Relaxed structures from a DFT study of the reaction N-H* + SiMe3(NHSiMe3) → N-SiMe3* + SiMe3(NH2) (first ligand exchange) on β-Si3N4(0001) with 6.0 NH2 and 6.0 NH per nm²

They can include metastable forms and reference structures, such as a clean host or a free molecule. Learned potentials proposed many of the starting structures, and made any amorphous part.

A slab (C3H53N69Si46), relaxed in r2SCAN+rVV10 with the first 60 atoms held:
171
Lattice="13.1581 0 0 -6.5791 11.3953 0 0 0 27.5" pbc="T T F"
H 10.907 0.976 6
H 6.859 1.361 6
H 1.971 1.461 6
H 4.328 4.775 6
H 0.28 5.159 6
H 8.55 5.26 6
H -2.251 8.573 6
H 6.859 8.958 6
H 1.971 9.058 6
H 4.546 1.866 6.36
H -0.657 2.727 6.36
H 9.269 3.005 6.359
H -2.033 5.664 6.36
H 5.922 6.525 6.36
H 2.689 6.803 6.359
H 4.546 9.463 6.36
H -0.657 10.323 6.36
H -3.89 10.602 6.359
N 8.772 0 7.197
Si 10.487 0.212 7.197
Si 7.731 1.379 7.197
Si 1.52 2.207 7.197
N -0.203 2.392 7.197
N 4.609 2.426 7.197
N 8.752 2.779 7.197
N 2.193 3.798 7.197
Si 3.908 4.011 7.197
Si 1.152 5.177 7.197
Si 8.099 6.006 7.197
N -1.97 6.225 7.197
N 6.376 6.191 7.197
N 2.173 6.577 7.197
N -4.386 7.597 7.197
Si -2.672 7.809 7.197
Si 7.731 8.975 7.197
Si 1.52 9.804 7.197
N -0.203 9.989 7.197
N 4.609 10.023 7.197
N -4.406 10.375 7.197
N 4.386 0 8.649
N 10.985 1.02 8.649
N 1.97 1.372 8.649
N 6.783 1.406 8.649
Si 5.059 1.591 8.649
Si -1.152 2.42 8.649
Si 9.251 3.586 8.649
N -2.193 3.799 8.649
N 4.406 4.818 8.649
N 0.203 5.205 8.649
N 8.549 5.171 8.649
Si -1.52 5.389 8.649
Si 5.427 6.218 8.649
Si 2.672 7.384 8.649
N 4.386 7.597 8.649
N -2.173 8.617 8.649
N 1.97 8.969 8.649
N 6.782 9.003 8.649
Si 5.059 9.188 8.649
Si -1.152 10.017 8.649
Si -3.908 11.183 8.649
Si 10.492 0.2 10.103
Si 7.738 1.389 10.102
Si 1.505 2.207 10.102
N -0.22 2.39 10.095
N 4.617 2.414 10.093
N 8.761 2.79 10.093
N 2.193 3.798 10.133
Si 3.914 3.999 10.101
Si 1.159 5.189 10.101
Si 8.086 6.006 10.102
N -1.962 6.211 10.094
N 6.361 6.191 10.094
N 2.181 6.591 10.094
N -4.386 7.597 10.131
Si -2.664 7.798 10.103
Si 7.738 8.987 10.101
Si 1.505 9.801 10.109
N -0.219 9.989 10.094
N 4.617 10.009 10.096
N -4.399 10.388 10.093
N 2.192 11.392 10.136
N 4.384 0.002 11.641
N 10.988 0.999 11.56
N 1.948 1.373 11.556
N 6.795 1.424 11.554
Si 5.076 1.586 11.552
Si -1.165 2.405 11.557
Si 9.247 3.6 11.554
N -2.193 3.796 11.646
N 4.412 4.801 11.556
N 0.215 5.219 11.554
N 8.532 5.173 11.555
Si -1.506 5.383 11.554
Si 5.418 6.207 11.555
Si 2.669 7.401 11.554
N -2.164 8.599 11.557
N 1.942 8.97 11.571
N 6.796 9.019 11.557
Si 5.076 9.186 11.557
Si -1.164 10.009 11.555
Si -3.911 11.198 11.553
N 4.388 7.598 11.651
N -0.158 2.419 12.938
N 4.552 2.448 12.931
N 8.757 2.723 12.934
N -2.018 6.246 12.936
N 6.424 6.221 12.937
N 2.199 6.495 12.931
N -0.163 10.041 12.935
N 4.556 10.05 12.94
N -4.397 10.319 12.936
Si 10.47 0.23 13.027
Si 7.718 1.368 13.023
Si 1.535 2.202 13.021
Si 3.895 4.019 13.013
Si 1.141 5.148 13.016
Si 8.12 6.006 13.019
Si -2.676 7.822 13.02
Si 7.732 8.958 13.016
Si 1.527 9.812 13.044
N 8.767 0.003 13.206
N 2.192 3.791 13.184
N -4.381 7.595 13.183
H 4.136 1.813 13.612
H 9.513 2.681 13.617
H -0.499 3.093 13.623
H -2.436 5.614 13.618
H 2.986 6.39 13.575
H 6.091 6.906 13.615
H 4.165 9.41 13.629
H -3.639 10.275 13.617
H -0.511 10.716 13.615
H 1.841 7.9 14.174
N 10.917 1.137 14.427
N 6.696 1.33 14.409
N 2.095 1.369 14.427
N 4.338 4.928 14.42
N 0.138 5.093 14.42
N 8.677 5.171 14.425
N -2.226 8.72 14.427
N 1.977 8.886 14.417
N 6.729 8.89 14.42
H 6.027 2.079 14.508
H 5.319 5.139 14.536
H -0.528 5.844 14.533
H -1.243 8.924 14.549
H 1.789 0.415 14.556
H 11.894 1.344 14.574
H 8.364 4.22 14.557
H 6.067 9.64 14.555
H 10.455 0.863 15.282
H 7.146 1.107 15.283
H 2.024 1.899 15.284
H 3.931 4.584 15.279
H 0.64 4.923 15.28
H 8.614 5.704 15.281
H -2.645 8.392 15.286
H 7.218 8.678 15.279
Si 2.217 9.078 16.111
H 4.473 10.145 16.149
H 4.6 8.387 16.179
H 8.418 0.103 16.515
H 2.106 6.648 16.547
H 0.295 10.629 16.489
C 4.029 9.236 16.564
H 0.503 7.373 16.703
C 1.336 10.574 16.813
C 1.564 7.521 16.923
H 4.159 9.271 17.649
H 1.35 10.54 17.905
H 1.687 7.548 18.008

A slab (C3H53N69Si46), relaxed in r2SCAN+rVV10 with the first 60 atoms held:
171
Lattice="13.1581 0 0 -6.5791 11.3953 0 0 0 27.5" pbc="T T F"
H 10.907 0.976 6
H 6.859 1.361 6
H 1.971 1.461 6
H 4.328 4.775 6
H 0.28 5.159 6
H 8.55 5.26 6
H -2.251 8.573 6
H 6.859 8.958 6
H 1.971 9.058 6
H 4.546 1.866 6.36
H -0.657 2.727 6.36
H 9.269 3.005 6.359
H -2.033 5.664 6.36
H 5.922 6.525 6.36
H 2.689 6.803 6.359
H 4.546 9.463 6.36
H -0.657 10.323 6.36
H -3.89 10.602 6.359
N 8.772 0 7.197
Si 10.487 0.212 7.197
Si 7.731 1.379 7.197
Si 1.52 2.207 7.197
N -0.203 2.392 7.197
N 4.609 2.426 7.197
N 8.752 2.779 7.197
N 2.193 3.798 7.197
Si 3.908 4.011 7.197
Si 1.152 5.177 7.197
Si 8.099 6.006 7.197
N -1.97 6.225 7.197
N 6.376 6.191 7.197
N 2.173 6.577 7.197
N -4.386 7.597 7.197
Si -2.672 7.809 7.197
Si 7.731 8.975 7.197
Si 1.52 9.804 7.197
N -0.203 9.989 7.197
N 4.609 10.023 7.197
N -4.406 10.375 7.197
N 4.386 0 8.649
N 10.985 1.02 8.649
N 1.97 1.372 8.649
N 6.783 1.406 8.649
Si 5.059 1.591 8.649
Si -1.152 2.42 8.649
Si 9.251 3.586 8.649
N -2.193 3.799 8.649
N 4.406 4.818 8.649
N 0.203 5.205 8.649
N 8.549 5.171 8.649
Si -1.52 5.389 8.649
Si 5.427 6.218 8.649
Si 2.672 7.384 8.649
N 4.386 7.597 8.649
N -2.173 8.617 8.649
N 1.97 8.969 8.649
N 6.782 9.003 8.649
Si 5.059 9.188 8.649
Si -1.152 10.017 8.649
Si -3.908 11.183 8.649
Si 10.493 0.2 10.102
Si 7.738 1.389 10.103
Si 1.506 2.208 10.101
N -0.218 2.393 10.093
N 4.618 2.413 10.095
N 8.76 2.791 10.094
N 2.193 3.799 10.133
Si 3.915 3.998 10.101
Si 1.159 5.189 10.101
Si 8.086 6.006 10.102
N -1.962 6.212 10.094
N 6.361 6.191 10.094
N 2.182 6.591 10.093
N -4.386 7.597 10.132
Si -2.665 7.798 10.102
Si 7.737 8.987 10.102
Si 1.505 9.801 10.108
N -0.219 9.989 10.094
N 4.615 10.009 10.095
N -4.4 10.389 10.093
N 2.193 11.393 10.135
N 4.383 0.001 11.643
N 10.993 1.001 11.554
N 1.952 1.375 11.555
N 6.796 1.421 11.558
Si 5.077 1.585 11.555
Si -1.163 2.409 11.553
Si 9.246 3.601 11.556
N -2.193 3.799 11.647
N 4.415 4.798 11.556
N 0.217 5.224 11.557
N 8.53 5.174 11.556
Si -1.505 5.387 11.557
Si 5.418 6.206 11.555
Si 2.67 7.401 11.551
N 4.388 7.597 11.648
N -2.167 8.6 11.555
N 1.942 8.969 11.57
N 6.793 9.019 11.557
Si 5.073 9.186 11.557
Si -1.164 10.008 11.555
Si -3.913 11.198 11.554
N -0.149 2.435 12.928
N 4.566 2.447 12.939
N 8.755 2.725 12.938
N 6.422 6.22 12.938
N -2.019 6.252 12.937
N 2.205 6.498 12.933
N -0.163 10.042 12.936
N 4.552 10.049 12.94
N -4.405 10.321 12.937
Si 10.475 0.234 13.022
Si 7.723 1.365 13.025
Si 1.541 2.206 13.018
Si 3.905 4.018 13.018
Si 1.148 5.151 13.016
Si 8.117 6.007 13.02
Si -2.684 7.826 13.017
Si 7.723 8.96 13.019
Si 1.528 9.813 13.042
N 8.773 0.003 13.2
N 2.2 3.794 13.186
N 8.77 7.597 13.183
H 4.151 1.814 13.622
H 9.517 2.674 13.615
H -0.489 3.116 13.607
H -2.436 5.62 13.62
H 2.998 6.384 13.568
H 6.083 6.898 13.619
H 4.147 9.414 13.625
H -3.644 10.271 13.615
H -0.51 10.718 13.615
H 1.88 7.899 14.142
N 10.943 1.164 14.396
N 6.723 1.301 14.434
N 2.096 1.371 14.424
N 4.342 4.93 14.419
N 0.145 5.096 14.42
N 8.678 5.175 14.426
N -2.244 8.737 14.414
N 1.991 8.884 14.412
N 6.717 8.897 14.427
H 11.924 1.39 14.481
H -1.267 8.954 14.539
H 1.79 0.417 14.551
H 6.059 2.05 14.571
H 8.375 4.22 14.557
H 5.32 5.138 14.56
H -0.521 5.843 14.552
H 6.064 9.657 14.55
H 10.556 0.856 15.275
H 7.221 1.088 15.287
H 2.03 1.9 15.283
H 3.892 4.644 15.277
H 0.628 4.871 15.278
H 8.617 5.706 15.283
H -2.665 8.428 15.279
H 7.219 8.702 15.283
Si 1.955 9.03 16.127
H 3.649 7.242 16.423
H -0.258 10.16 16.375
H 4.029 10.392 16.358
H 9.16 0.016 16.476
H 2.016 6.58 16.47
H -0.402 8.421 16.642
C 3.01 10.444 16.749
C 2.637 7.42 16.796
C 0.234 9.292 16.824
H 3.068 10.412 17.84
H 2.664 7.41 17.888
H 0.27 9.454 17.905

A slab (C3H53N69Si46), relaxed in r2SCAN+rVV10 with the first 60 atoms held:
171
Lattice="13.1581 0 0 -6.5791 11.3953 0 0 0 27.5" pbc="T T F"
H 10.907 0.976 6
H 6.859 1.361 6
H 1.971 1.461 6
H 4.328 4.775 6
H 0.28 5.159 6
H 8.55 5.26 6
H -2.251 8.573 6
H 6.859 8.958 6
H 1.971 9.058 6
H 4.546 1.866 6.36
H -0.657 2.727 6.36
H 9.269 3.005 6.359
H -2.033 5.664 6.36
H 5.922 6.525 6.36
H 2.689 6.803 6.359
H 4.546 9.463 6.36
H -0.657 10.323 6.36
H -3.89 10.602 6.359
N 8.772 0 7.197
Si 10.487 0.212 7.197
Si 7.731 1.379 7.197
Si 1.52 2.207 7.197
N -0.203 2.392 7.197
N 4.609 2.426 7.197
N 8.752 2.779 7.197
N 2.193 3.798 7.197
Si 3.908 4.011 7.197
Si 1.152 5.177 7.197
Si 8.099 6.006 7.197
N -1.97 6.225 7.197
N 6.376 6.191 7.197
N 2.173 6.577 7.197
N -4.386 7.597 7.197
Si -2.672 7.809 7.197
Si 7.731 8.975 7.197
Si 1.52 9.804 7.197
N -0.203 9.989 7.197
N 4.609 10.023 7.197
N -4.406 10.375 7.197
N 4.386 0 8.649
N 10.985 1.02 8.649
N 1.97 1.372 8.649
N 6.783 1.406 8.649
Si 5.059 1.591 8.649
Si -1.152 2.42 8.649
Si 9.251 3.586 8.649
N -2.193 3.799 8.649
N 4.406 4.818 8.649
N 0.203 5.205 8.649
N 8.549 5.171 8.649
Si -1.52 5.389 8.649
Si 5.427 6.218 8.649
Si 2.672 7.384 8.649
N 4.386 7.597 8.649
N -2.173 8.617 8.649
N 1.97 8.969 8.649
N 6.782 9.003 8.649
Si 5.059 9.188 8.649
Si -1.152 10.017 8.649
Si -3.908 11.183 8.649
Si 10.492 0.199 10.103
Si 7.739 1.389 10.102
Si 1.505 2.207 10.102
N -0.22 2.39 10.096
N 4.617 2.414 10.093
N 8.762 2.79 10.093
N 2.193 3.798 10.132
Si 3.914 3.998 10.1
Si 1.159 5.189 10.101
Si 8.086 6.007 10.101
N -1.962 6.211 10.094
N 6.361 6.191 10.094
N 2.181 6.592 10.094
N -4.385 7.598 10.131
Si -2.664 7.798 10.103
Si 7.738 8.987 10.101
Si 1.505 9.801 10.108
N -0.219 9.988 10.093
N 4.617 10.009 10.096
N -4.399 10.388 10.093
N 2.193 11.392 10.136
N 4.384 0.002 11.641
N 10.988 0.998 11.56
N 1.949 1.374 11.556
N 6.796 1.424 11.553
Si 5.076 1.586 11.552
Si -1.165 2.404 11.558
Si 9.247 3.601 11.554
N -2.192 3.796 11.647
N 4.411 4.801 11.555
N 0.215 5.218 11.555
N 8.532 5.174 11.554
Si -1.505 5.383 11.555
Si 5.418 6.207 11.555
Si 2.668 7.402 11.554
N -2.164 8.599 11.557
N 1.942 8.971 11.571
N 6.796 9.017 11.557
Si 5.076 9.186 11.558
Si -1.164 10.009 11.554
Si -3.912 11.199 11.554
N 4.387 7.598 11.652
N -0.158 2.416 12.939
N 4.554 2.449 12.93
N 8.754 2.725 12.934
N -2.016 6.248 12.936
N 6.425 6.22 12.937
N 2.197 6.497 12.934
N -0.164 10.041 12.935
N 4.557 10.051 12.94
N -4.4 10.32 12.936
Si 10.47 0.231 13.027
Si 7.718 1.369 13.022
Si 1.535 2.202 13.021
Si 3.896 4.019 13.012
Si 1.141 5.148 13.016
Si 8.121 6.006 13.018
Si -2.676 7.823 13.02
Si 7.731 8.958 13.017
Si 1.526 9.812 13.044
N 8.766 0.004 13.205
N 2.192 3.791 13.184
N -4.38 7.595 13.183
H 4.144 1.814 13.614
H 9.507 2.688 13.62
H -0.5 3.088 13.625
H -2.43 5.615 13.62
H 2.986 6.392 13.576
H 6.089 6.901 13.617
H 4.176 9.413 13.634
H -3.646 10.281 13.621
H -0.512 10.718 13.613
H 1.836 7.904 14.182
N 10.913 1.134 14.429
N 6.7 1.328 14.41
N 2.098 1.373 14.429
N 4.339 4.926 14.419
N 0.138 5.091 14.421
N 8.678 5.173 14.426
N -2.225 8.718 14.429
N 1.974 8.891 14.421
N 6.728 8.886 14.423
H 6.032 2.075 14.527
H 5.322 5.132 14.539
H -0.521 5.848 14.54
H 1.782 0.425 14.573
H 11.888 1.343 14.585
H 8.359 4.226 14.567
H -1.243 8.922 14.551
H 6.077 9.643 14.568
H 10.437 0.877 15.28
H 7.142 1.073 15.279
H 2.043 1.914 15.281
H 3.926 4.589 15.278
H 0.642 4.914 15.279
H 8.629 5.712 15.279
H -2.642 8.385 15.288
H 7.22 8.663 15.277
Si 2.21 9.091 16.113
H 4.459 10.161 16.143
H 4.599 8.404 16.193
H 8.42 0.118 16.536
H 2.033 6.661 16.507
H 0.293 10.649 16.512
C 4.021 9.252 16.567
H 0.467 7.436 16.751
C 1.337 10.587 16.825
C 1.541 7.543 16.927
H 4.147 9.301 17.652
H 1.358 10.539 17.917
H 1.71 7.54 18.006

A slab (C3H53N69Si46), relaxed in r2SCAN+rVV10 with the first 60 atoms held:
171
Lattice="13.1581 0 0 -6.5791 11.3953 0 0 0 27.5" pbc="T T F"
H 10.907 0.976 6
H 6.859 1.361 6
H 1.971 1.461 6
H 4.328 4.775 6
H 0.28 5.159 6
H 8.55 5.26 6
H -2.251 8.573 6
H 6.859 8.958 6
H 1.971 9.058 6
H 4.546 1.866 6.36
H -0.657 2.727 6.36
H 9.268 3.005 6.359
H -2.033 5.664 6.36
H 5.922 6.525 6.36
H 2.69 6.803 6.359
H 4.546 9.463 6.36
H -0.657 10.323 6.36
H -3.89 10.602 6.359
N 8.772 0 7.197
Si 10.487 0.212 7.197
Si 7.731 1.378 7.197
Si 1.52 2.207 7.197
N -0.203 2.392 7.197
N 4.609 2.426 7.197
N 8.752 2.779 7.197
N 2.193 3.798 7.197
Si 3.908 4.011 7.197
Si 1.152 5.177 7.197
Si 8.099 6.006 7.197
N -1.97 6.225 7.197
N 6.376 6.19 7.197
N 2.173 6.577 7.197
N -4.386 7.597 7.197
Si -2.672 7.809 7.197
Si 7.731 8.975 7.197
Si 1.52 9.804 7.197
N -0.203 9.989 7.197
N 4.609 10.023 7.197
N -4.406 10.375 7.197
N 4.386 0 8.649
N 10.985 1.02 8.649
N 1.97 1.372 8.649
N 6.782 1.406 8.649
Si 5.059 1.591 8.649
Si -1.152 2.42 8.649
Si 9.251 3.586 8.649
N -2.193 3.798 8.649
N 4.406 4.818 8.649
N 0.203 5.205 8.649
N 8.549 5.171 8.649
Si -1.52 5.39 8.649
Si 5.427 6.218 8.649
Si 2.672 7.384 8.649
N 4.386 7.597 8.649
N -2.173 8.617 8.649
N 1.97 8.969 8.649
N 6.782 9.003 8.649
Si 5.059 9.188 8.649
Si -1.152 10.017 8.649
Si -3.908 11.183 8.649
Si 10.492 0.2 10.103
Si 7.738 1.389 10.102
Si 1.505 2.207 10.102
N -0.22 2.39 10.096
N 4.617 2.414 10.093
N 8.761 2.79 10.093
N 2.193 3.799 10.132
Si 3.914 3.998 10.101
Si 1.159 5.189 10.101
Si 8.086 6.007 10.102
N -1.963 6.211 10.095
N 6.36 6.191 10.095
N 2.181 6.591 10.095
N -4.386 7.597 10.132
Si -2.664 7.798 10.103
Si 7.738 8.987 10.101
Si 1.505 9.801 10.109
N -0.219 9.988 10.094
N 4.617 10.009 10.096
N -4.399 10.388 10.093
N 2.192 11.393 10.136
N 4.384 0.002 11.641
N 10.988 0.999 11.56
N 1.949 1.374 11.556
N 6.795 1.424 11.555
Si 5.076 1.586 11.553
Si -1.165 2.405 11.558
Si 9.247 3.6 11.554
N -2.193 3.796 11.647
N 4.411 4.801 11.556
N 0.215 5.218 11.555
N 8.532 5.174 11.555
Si -1.506 5.383 11.555
Si 5.418 6.206 11.556
Si 2.668 7.401 11.554
N -2.164 8.599 11.557
N 1.942 8.971 11.572
N 6.796 9.018 11.557
Si 5.076 9.185 11.558
Si -1.164 10.009 11.555
Si -3.912 11.199 11.554
N 4.387 7.598 11.652
N -0.158 2.418 12.938
N 4.554 2.449 12.931
N 8.755 2.724 12.934
N -2.016 6.248 12.936
N 6.425 6.219 12.938
N 2.197 6.496 12.932
N -0.164 10.04 12.935
N 4.556 10.051 12.941
N -4.398 10.32 12.936
Si 10.47 0.23 13.027
Si 7.718 1.368 13.023
Si 1.535 2.201 13.021
Si 3.895 4.019 13.014
Si 1.141 5.148 13.016
Si 8.12 6.006 13.019
Si -2.676 7.823 13.02
Si 7.732 8.958 13.016
Si 1.526 9.812 13.045
N 8.767 0.003 13.206
N 2.192 3.791 13.184
N -4.381 7.595 13.182
H 4.142 1.814 13.614
H 9.509 2.686 13.619
H -0.5 3.09 13.624
H -2.429 5.616 13.621
H 2.983 6.393 13.577
H 6.089 6.902 13.617
H 4.172 9.411 13.632
H -3.642 10.278 13.618
H -0.514 10.711 13.617
H 1.833 7.902 14.178
N 10.916 1.135 14.429
N 6.698 1.328 14.411
N 2.095 1.37 14.429
N 4.335 4.928 14.422
N 0.139 5.091 14.421
N 8.678 5.173 14.427
N -2.227 8.72 14.428
N 1.973 8.887 14.42
N 6.731 8.889 14.422
H 6.034 2.08 14.522
H 5.317 5.133 14.545
H -0.521 5.846 14.545
H 1.786 0.418 14.563
H 11.893 1.339 14.579
H 8.361 4.224 14.565
H -1.245 8.918 14.557
H 6.074 9.642 14.563
H 10.451 0.862 15.282
H 7.147 1.089 15.282
H 2.031 1.904 15.284
H 3.921 4.587 15.278
H 0.64 4.905 15.279
H 8.622 5.71 15.281
H -2.655 8.396 15.285
H 7.22 8.668 15.278
Si 2.226 9.078 16.111
H 4.488 10.133 16.15
H 4.606 8.373 16.158
H 8.436 0.108 16.493
H 2.08 6.648 16.531
H 0.313 10.633 16.529
C 4.04 9.221 16.555
H 0.496 7.4 16.734
C 1.365 10.583 16.819
C 1.564 7.528 16.928
H 4.176 9.242 17.64
H 1.414 10.564 17.912
H 1.715 7.542 18.01

A slab (C3H53N69Si46), relaxed in r2SCAN+rVV10 with the first 60 atoms held:
171
Lattice="13.1581 0 0 -6.5791 11.3953 0 0 0 27.5" pbc="T T F"
H 10.907 0.976 6
H 6.859 1.361 6
H 1.971 1.461 6
H 4.328 4.775 6
H 0.28 5.159 6
H 8.55 5.26 6
H -2.251 8.573 6
H 6.859 8.958 6
H 1.971 9.058 6
H 4.546 1.866 6.36
H -0.657 2.727 6.36
H 9.268 3.005 6.359
H -2.033 5.664 6.36
H 5.922 6.525 6.36
H 2.69 6.803 6.359
H 4.546 9.463 6.36
H -0.657 10.323 6.36
H -3.89 10.602 6.359
N 8.772 0 7.197
Si 10.487 0.212 7.197
Si 7.731 1.378 7.197
Si 1.52 2.207 7.197
N -0.203 2.392 7.197
N 4.609 2.426 7.197
N 8.752 2.779 7.197
N 2.193 3.798 7.197
Si 3.908 4.011 7.197
Si 1.152 5.177 7.197
Si 8.099 6.006 7.197
N -1.97 6.225 7.197
N 6.376 6.19 7.197
N 2.173 6.577 7.197
N -4.386 7.597 7.197
Si -2.672 7.809 7.197
Si 7.731 8.975 7.197
Si 1.52 9.804 7.197
N -0.203 9.989 7.197
N 4.609 10.023 7.197
N -4.406 10.375 7.197
N 4.386 0 8.649
N 10.985 1.02 8.649
N 1.97 1.372 8.649
N 6.782 1.406 8.649
Si 5.059 1.591 8.649
Si -1.152 2.42 8.649
Si 9.251 3.586 8.649
N -2.193 3.798 8.649
N 4.406 4.818 8.649
N 0.203 5.205 8.649
N 8.549 5.171 8.649
Si -1.52 5.39 8.649
Si 5.427 6.218 8.649
Si 2.672 7.384 8.649
N 4.386 7.597 8.649
N -2.173 8.617 8.649
N 1.97 8.969 8.649
N 6.782 9.003 8.649
Si 5.059 9.188 8.649
Si -1.152 10.017 8.649
Si -3.908 11.183 8.649
Si 10.492 0.2 10.102
Si 7.738 1.389 10.103
Si 1.506 2.208 10.102
N -0.219 2.393 10.093
N 4.617 2.413 10.095
N 8.76 2.791 10.094
N 2.193 3.8 10.133
Si 3.915 3.998 10.102
Si 1.159 5.19 10.102
Si 8.086 6.006 10.102
N -1.962 6.212 10.095
N 6.361 6.19 10.094
N 2.182 6.591 10.094
N -4.386 7.598 10.131
Si -2.665 7.798 10.102
Si 7.737 8.987 10.102
Si 1.505 9.801 10.109
N -0.219 9.988 10.095
N 4.615 10.009 10.096
N -4.4 10.389 10.094
N 2.193 11.393 10.135
N 4.383 0.001 11.644
N 10.992 1.001 11.555
N 1.952 1.376 11.555
N 6.796 1.421 11.558
Si 5.076 1.585 11.555
Si -1.164 2.409 11.554
Si 9.245 3.601 11.556
N -2.193 3.799 11.648
N 4.415 4.798 11.557
N 0.217 5.224 11.557
N 8.531 5.174 11.556
Si -1.505 5.387 11.557
Si 5.418 6.205 11.555
Si 2.671 7.401 11.551
N 4.388 7.597 11.648
N -2.168 8.601 11.555
N 1.943 8.969 11.571
N 6.793 9.019 11.557
Si 5.073 9.186 11.558
Si -1.165 10.008 11.555
Si -3.913 11.198 11.555
N -0.15 2.434 12.929
N 4.566 2.447 12.94
N 8.753 2.726 12.938
N 6.422 6.219 12.938
N -2.02 6.253 12.938
N 2.207 6.497 12.933
N -0.162 10.04 12.936
N 4.554 10.05 12.941
N -4.407 10.322 12.937
Si 10.475 0.234 13.023
Si 7.722 1.365 13.024
Si 1.541 2.206 13.019
Si 3.904 4.017 13.019
Si 1.148 5.151 13.016
Si 8.117 6.007 13.02
Si -2.685 7.826 13.017
Si 7.722 8.96 13.019
Si 1.529 9.813 13.042
N 8.772 0.003 13.199
N 2.199 3.794 13.186
N 8.769 7.597 13.182
H 4.152 1.814 13.623
H 9.514 2.676 13.616
H -0.491 3.111 13.611
H -2.435 5.62 13.621
H 3.001 6.382 13.566
H 6.083 6.898 13.619
H 4.151 9.416 13.628
H -3.648 10.275 13.617
H -0.511 10.715 13.616
H 1.89 7.899 14.136
N 10.939 1.162 14.399
N 6.722 1.298 14.434
N 2.096 1.374 14.427
N 4.341 4.931 14.419
N 0.146 5.101 14.422
N 8.678 5.177 14.427
N -2.246 8.737 14.415
N 1.995 8.884 14.411
N 6.718 8.894 14.428
H 11.919 1.385 14.496
H -1.268 8.947 14.543
H 1.785 0.423 14.564
H 6.06 2.047 14.577
H 8.373 4.224 14.563
H 5.319 5.14 14.559
H -0.519 5.85 14.55
H 6.07 9.658 14.562
H 10.537 0.864 15.274
H 7.215 1.07 15.286
H 2.042 1.91 15.281
H 3.891 4.647 15.277
H 0.631 4.881 15.281
H 8.623 5.711 15.282
H -2.669 8.424 15.278
H 7.221 8.687 15.281
Si 1.955 9.015 16.127
H 9.065 0.034 16.417
H 2.177 6.571 16.438
H 3.761 7.342 16.435
H -0.31 10.026 16.419
H 3.966 10.452 16.423
H -0.369 8.271 16.6
C 2.732 7.446 16.789
C 0.222 9.163 16.828
C 2.925 10.487 16.754
H 2.922 10.499 17.847
H 2.737 7.422 17.881
H 0.246 9.274 17.916
